Relaxed structures: P-3m1 La2O3(0001) on F-43m AlAs(111)A

4 cells of La2O3(0001) on 4 of AlAs(111)A, with [2-1-10] along [10-1]; the film is strained by +2.1% and +2.1% in the plane and −2.7% along its normal. The learned potential PET-MAD placed the film on the substrate, for up to three pairs of terminations. DFT then relaxed up to 6 Å on each side of the interface, with the rest of the substrate held and the rest of the film rigid, and the same atoms of each slab alone.

The strained slab of P-3m1 La2O3(0001) alone (24 La and 36 O atoms), relaxed in r2SCAN+rVV10:
60
Lattice="8.0146 0 0 4.0073 6.9409 0 0 0 30.24" pbc="T T F"
O 0.017 0.001 7.083
O 4.023 0.018 7.315
O 2.041 3.454 7.325
O 6.007 3.455 7.328
La 8.033 2.262 7.792
La 5.98 5.81 7.789
La 10.083 5.807 7.789
La 4.026 2.302 7.858
O 1.903 1.08 9.234
O 6.142 1.081 9.234
O 4.021 4.774 9.237
O 8.034 4.625 9.357
La 6.063 3.489 10.695
La 10.001 3.49 10.695
La 4.023 6.937 10.711
La 8.032 6.899 10.696
O 4.025 2.313 11.233
O 8.032 2.327 11.345
O 6.041 5.774 11.349
O 10.022 5.774 11.35
O 2.021 3.469 13.111
O 6.028 3.469 13.111
O 4.024 6.939 13.111
O 8.032 6.939 13.111
La 4.025 2.312 13.735
La 8.032 2.312 13.735
La 6.028 5.782 13.735
La 10.036 5.782 13.735
O 2.02 1.156 15.18
O 6.027 1.156 15.18
O 4.024 4.626 15.18
O 8.031 4.626 15.18
La 2.021 3.469 16.624
La 6.028 3.469 16.624
La 4.024 6.939 16.624
La 8.032 6.939 16.624
O 4.024 2.312 17.248
O 8.032 2.312 17.248
O 6.028 5.782 17.248
O 10.035 5.782 17.248
O 2.023 3.468 19.01
O 6.031 3.468 19.01
O 4.027 6.938 19.01
O 8.034 6.938 19.01
La 4.022 2.315 19.651
La 8.03 2.315 19.651
La 6.026 5.785 19.651
La 10.033 5.785 19.651
O 2.024 1.148 21.088
O 6.031 1.148 21.088
O 4.028 4.619 21.088
O 8.035 4.619 21.088
La 0.015 0.008 22.583
La 4.022 0.008 22.583
La 2.018 3.478 22.583
La 6.026 3.478 22.583
O 4.023 2.317 23.158
O 8.031 2.317 23.158
O 6.027 5.788 23.158
O 10.034 5.788 23.158
